Relaxed crystal structures

BaPbCr2O5 (P4/mmm), relaxed in r2SCAN+U:
{"group": "P4/mmm", "cell": {"a": 5.568, "c": 7.972}, "sites": [["Ba", "1a", 0, 0, 0], ["Ba", "1b", 0, 0, 0.5], ["Pb", "1c", 0.5, 0.5, 0], ["Pb", "1d", 0.5, 0.5, 0.5], ["Cr", "4i", 0, 0.5, 0.2666], ["O", "2e", 0, 0.5, 0.5], ["O", "8r", 0.2519, 0.2519, 0.2297]]}

BaPbCr2O5 (P-1), relaxed in r2SCAN+U:
{"group": "P-1", "cell": {"a": 5.11, "b": 5.969, "c": 9.007, "alpha": 93.78, "beta": 98.57, "gamma": 91.09}, "sites": [["Cr", "1a", 0, 0, 0], ["Cr", "1c", 0, 0.5, 0], ["Cr", "2i", 0.4962, 0.2487, -0.0031], ["O", "2i", 0.3657, 0.0114, 0.1231], ["O", "2i", 0.3676, 0.5071, 0.1147], ["O", "2i", 0.8583, 0.2594, 0.1116], ["O", "2i", 0.8709, 0.7627, 0.1198], ["Ba", "2i", 0.7372, 0.5229, 0.3319], ["Pb", "2i", 0.237, 0.041, 0.3557], ["O", "2i", 0.5945, 0.2407, 0.5217]]}

BaPbCr2O5 (P21/m), relaxed in r2SCAN+U:
{"group": "P2_1/m", "cell": {"a": 6.473, "b": 4.008, "c": 9.707, "beta": 101.34}, "sites": [["Cr", "2e", 0.3178, 0.25, 0.1682], ["Cr", "2e", 0.8515, 0.25, 0.0407], ["O", "2e", 0.1359, 0.25, 0.9784], ["O", "2e", 0.6902, 0.25, 0.8282], ["O", "2e", 1.033, 0.25, 0.2285], ["O", "2e", 0.6001, 0.25, 0.1202], ["O", "2e", 0.4478, 0.25, 0.3772], ["Ba", "2e", 0.7289, 0.75, 0.269], ["Pb", "2e", 0.2515, 0.75, 0.3988]]}

BaPbCr2O5 (Pnma), relaxed in r2SCAN+U:
{"group": "Pnma", "cell": {"a": 5.693, "b": 3.947, "c": 20.901}, "sites": [["Cr", "4c", 0.0684, 0.25, 0.0502], ["Cr", "4c", 0.5714, 0.25, 0.1853], ["Ba", "4c", 0.0702, 0.75, 0.185], ["Pb", "4c", 0.5639, 0.75, 0.0699], ["O", "4c", 0.0927, 0.75, 0.035], ["O", "4c", 0.3323, 0.25, 0.1098], ["O", "4c", 0.8166, 0.25, 0.1094], ["O", "4c", 0.5711, 0.75, 0.1768], ["O", "4c", 0.3217, 0.25, 0.2498]]}

BaPbCr2O5 (P4/nmm), relaxed in r2SCAN+U:
{"group": "P4/nmm", "origin": 2, "cell": {"a": 5.58, "c": 8.009}, "sites": [["Ba", "2c", 0.25, 0.25, 0.0119], ["Pb", "2c", 0.25, 0.25, 0.5434], ["Cr", "4f", 0.75, 0.25, 0.234], ["O", "2a", 0.75, 0.25, 0], ["O", "8j", 0.005, 0.005, 0.7314]]}

BaPbCr2O5 (P2), relaxed in r2SCAN+U:
{"group": "P2", "cell": {"a": 5.905, "b": 5.172, "c": 35.746, "beta": 92.33}, "sites": [["Ba", "1a", 0, 0.03, 0], ["Ba", "1c", 0.5, 0.6048, 0], ["O", "2e", 0.0229, 0.3045, 0.0585], ["O", "2e", 0.5225, 0.304, 0.0566], ["O", "2e", 0.264, 0.8061, 0.0563], ["O", "2e", 0.77, 0.8066, 0.0561], ["Cr", "2e", 0.0246, -0.0289, 0.0881], ["Cr", "2e", 0.5237, -0.0246, 0.0845], ["Cr", "2e", 0.2795, 0.4726, 0.0864], ["Cr", "2e", 0.7795, 0.4739, 0.0862], ["O", "2e", 0.0371, 0.6426, 0.1161], ["O", "2e", 0.5366, 0.6421, 0.1141], ["O", "2e", 0.2849, 0.1397, 0.1165], ["O", "2e", 0.7788, 0.1402, 0.1163], ["Ba", "2e", 0.5425, 0.9175, 0.1725], ["Ba", "2e", 0.0424, 0.3412, 0.1728], ["O", "2e", 0.0475, 0.6385, 0.2296], ["O", "2e", 0.5482, 0.6374, 0.2307], ["O", "2e", 0.304, 0.1395, 0.229], ["O", "2e", 0.8018, 0.1397, 0.2289], ["Cr", "2e", 0.06, -0.0339, 0.2578], ["Cr", "2e", 0.5605, -0.0244, 0.2601], ["Cr", "2e", 0.3061, 0.4721, 0.2591], ["Cr", "2e", 0.8038, 0.4707, 0.259], ["O", "2e", 0.062, 0.2978, 0.289], ["O", "2e", 0.5617, 0.3064, 0.2884], ["O", "2e", 0.3166, 0.8048, 0.2876], ["O", "2e", 0.8181, 0.805, 0.2877], ["Ba", "2e", 0.5797, 0.6306, 0.3424], ["Pb", "2e", 0.0806, 0.0918, 0.3457], ["O", "2e", 0.3108, 0.3577, 0.3823], ["O", "2e", 0.825, 0.2923, 0.3815], ["Pb", "2e", 0.543, 0.116, 0.4208], ["Pb", "2e", 1.0451, 0.5442, 0.4211], ["O", "2e", 0.2717, 0.3022, 0.461], ["O", "2e", 0.7674, 0.3535, 0.4604], ["Pb", "1d", 0.5, 0.5514, 0.5], ["Pb", "1b", 0, 0.1061, 0.5]]}

BaPbCr2O5 (P-1), relaxed in r2SCAN+U:
{"group": "P-1", "cell": {"a": 5.166, "b": 5.919, "c": 26.582, "alpha": 89.47, "beta": 85.93, "gamma": 89.75}, "sites": [["Cr", "1a", 0, 0, 0], ["Cr", "1c", 0, 0.5, 0], ["Cr", "2i", 0.503, 0.2501, -0.0024], ["O", "2i", 0.1549, 0.2481, 0.0374], ["O", "2i", 0.1543, 0.748, 0.04], ["O", "2i", 0.6517, 0.0012, 0.0405], ["O", "2i", 0.6518, 0.4952, 0.0405], ["Ba", "2i", 0.4019, 0.2469, 0.1161], ["Ba", "2i", 0.8247, 0.7463, 0.1164], ["O", "2i", 0.0941, 0.2491, 0.1946], ["O", "2i", 0.0952, 0.7511, 0.1927], ["O", "2i", 0.5953, -0.004, 0.1922], ["O", "2i", 0.5941, 0.4939, 0.192], ["Cr", "2i", 0.4174, 0.2429, 0.2345], ["Cr", "2i", 0.408, 0.7433, 0.2306], ["Cr", "2i", 0.9126, 0.0004, 0.2327], ["Cr", "2i", 0.9136, 0.4974, 0.2324], ["O", "2i", 0.7376, 0.2499, 0.2709], ["O", "2i", 0.7239, 0.7486, 0.2729], ["O", "2i", 0.2321, -0.0102, 0.2723], ["O", "2i", 0.2304, 0.4928, 0.2713], ["Ba", "2i", 0.028, 0.2478, 0.3465], ["Pb", "2i", 0.4692, 0.7463, 0.3467], ["O", "2i", 0.527, 1.0898, 0.3771], ["O", "2i", 0.7201, 0.5489, 0.4092], ["O", "2i", 0.1621, 0.3728, 0.465], ["Pb", "2i", 0.5616, 0.2373, 0.4503], ["Pb", "2i", -0.0011, 0.7172, 0.4546]]}

BaPbCr2O5 (P21), relaxed in r2SCAN+U:
{"group": "P2_1", "cell": {"a": 5.121, "b": 5.908, "c": 9.351, "beta": 103.66}, "sites": [["Cr", "2a", 0.0065, 0, -0.0009], ["Cr", "2a", 0.5001, 0.2565, -0.0009], ["O", "2a", 0.72, 0.0084, 0.1198], ["O", "2a", 0.7134, 0.5057, 0.1142], ["O", "2a", 0.2167, 0.2514, 0.1129], ["O", "2a", 0.2159, 0.747, 0.1146], ["Ba", "2a", 0.4717, 0.5004, 0.3278], ["Pb", "2a", 0.0284, -0.0234, 0.3437], ["O", "2a", 0.1807, 0.3034, 0.4988]]}

BaPbGa2O5 (Imma), no spin, relaxed in r2SCAN+U:
{"group": "Imma", "cell": {"a": 3.962, "b": 5.745, "c": 20.908}, "sites": [["Ba", "4e", 0, 0.25, 0.4343], ["Pb", "4e", 0, 0.25, 0.6805], ["Ga", "4e", 0, 0.25, 0.1962], ["Ga", "4e", 0, 0.25, 0.9372], ["O", "4a", 0, 0, 0], ["O", "4e", 0, 0.25, 0.2881], ["O", "4e", 0, 0.25, 0.573], ["O", "8h", 0, 0.0109, 0.8584]]}

BaPbGa2O5 (P2), no spin, relaxed in r2SCAN+U:
{"group": "P2", "cell": {"a": 5.917, "b": 5.177, "c": 35.778, "beta": 92.32}, "sites": [["Ba", "1a", 0, 0.03, 0], ["Ba", "1c", 0.5, 0.6026, 0], ["O", "2e", 0.0148, 0.3051, 0.0593], ["O", "2e", 0.5141, 0.299, 0.0565], ["O", "2e", 0.2605, 0.8056, 0.0561], ["O", "2e", 0.7673, 0.8055, 0.0561], ["Ga", "2e", 0.0222, -0.0332, 0.0896], ["Ga", "2e", 0.5205, -0.028, 0.0831], ["Ga", "2e", 0.2713, 0.4694, 0.0864], ["Ga", "2e", 0.7715, 0.4695, 0.0864], ["O", "2e", 0.0286, 0.64, 0.1164], ["O", "2e", 0.5279, 0.6343, 0.1134], ["O", "2e", 0.282, 0.1333, 0.1166], ["O", "2e", 0.7756, 0.1333, 0.1166], ["Ba", "2e", 0.5432, 0.9104, 0.1726], ["Ba", "2e", 0.0431, 0.3337, 0.1729], ["O", "2e", 0.0593, 0.6235, 0.2306], ["O", "2e", 0.5602, 0.6253, 0.2304], ["O", "2e", 0.3077, 0.1282, 0.2294], ["O", "2e", 0.8091, 0.1275, 0.2294], ["Ga", "2e", 0.066, -0.0456, 0.2576], ["Ga", "2e", 0.5672, -0.033, 0.2616], ["Ga", "2e", 0.3189, 0.4624, 0.259], ["Ga", "2e", 0.8137, 0.4622, 0.2591], ["O", "2e", 0.0722, 0.2904, 0.2893], ["O", "2e", 0.5726, 0.298, 0.2885], ["O", "2e", 0.3238, 0.7966, 0.2878], ["O", "2e", 0.8244, 0.7982, 0.2881], ["Ba", "2e", 0.5866, 0.6195, 0.3434], ["Pb", "2e", 0.0875, 0.0806, 0.3455], ["O", "2e", 0.3167, 0.3478, 0.3825], ["O", "2e", 0.8305, 0.2783, 0.3816], ["Pb", "2e", 0.5466, 0.1046, 0.4209], ["Pb", "2e", 1.0491, 0.5309, 0.4211], ["O", "2e", 0.2733, 0.2884, 0.4611], ["O", "2e", 0.7689, 0.3426, 0.4604], ["Pb", "1d", 0.5, 0.5385, 0.5], ["Pb", "1b", 0, 0.0944, 0.5]]}

BaPbCr2O5 (P1), relaxed in r2SCAN+U:
{"group": "P1", "cell": {"a": 5.087, "b": 6.043, "c": 8.908, "alpha": 92.44, "beta": 99.55, "gamma": 89.94}, "sites": [["Cr", "1a", 0, 0, 0], ["Cr", "1a", -0.0031, 0.4999, -0.0011], ["Cr", "1a", 0.4942, 0.2491, -0.0005], ["Cr", "1a", 0.4952, 0.7522, -0.0001], ["O", "1a", 0.3721, 0.0076, 0.1171], ["O", "1a", 0.3639, 0.5071, 0.1172], ["O", "1a", 0.8666, 0.2576, 0.1214], ["O", "1a", 0.8686, 0.7592, 0.1215], ["O", "1a", 0.6291, 0.9942, 0.8791], ["O", "1a", 0.6148, 0.4946, 0.8778], ["O", "1a", 0.1286, 0.7408, 0.8852], ["O", "1a", 0.1254, 0.2423, 0.8856], ["Ba", "1a", 0.7172, 0.5256, 0.346], ["Ba", "1a", 0.1791, 0.0298, 0.3558], ["O", "1a", 0.5609, 0.2491, 0.5246], ["O", "1a", 0.4415, 0.7505, 0.5248], ["Pb", "1a", 0.3045, 0.4795, 0.6645], ["Pb", "1a", 0.7759, -0.0252, 0.6554]]}

BaPbCr2O5 (Pca21), relaxed in r2SCAN+U:
{"group": "Pca2_1", "cell": {"a": 11.774, "b": 17.817, "c": 5.202}, "sites": [["Ba", "4a", 0.0723, 0.1608, 0], ["Ba", "4a", 0.1438, 0.4999, 0.1842], ["Pb", "4a", 0.1414, 0.0092, 0.5049], ["Pb", "4a", 0.1489, 0.8496, 0.0172], ["Cr", "4a", 0.0633, 0.6748, 0.3293], ["Cr", "4a", 0.0643, 0.326, 0.3328], ["Cr", "4a", 0.1845, 0.6728, 0.8199], ["Cr", "4a", 0.1867, 0.3283, 0.8257], ["O", "4a", 0.0575, 0.3839, 0.9941], ["O", "4a", 0.0602, 0.617, 0.9944], ["O", "4a", 0.0597, 0.7318, 0.6619], ["O", "4a", 0.0617, 0.2675, 0.6626], ["O", "4a", 0.171, 0.8862, 0.4433], ["O", "4a", 0.1846, 0.0364, 0.107], ["O", "4a", 0.1892, 0.2702, 0.1582], ["O", "4a", 0.1898, 0.7328, 0.1507], ["O", "4a", 0.1904, 0.3889, 0.4996], ["O", "4a", 0.1911, 0.6137, 0.4939]]}
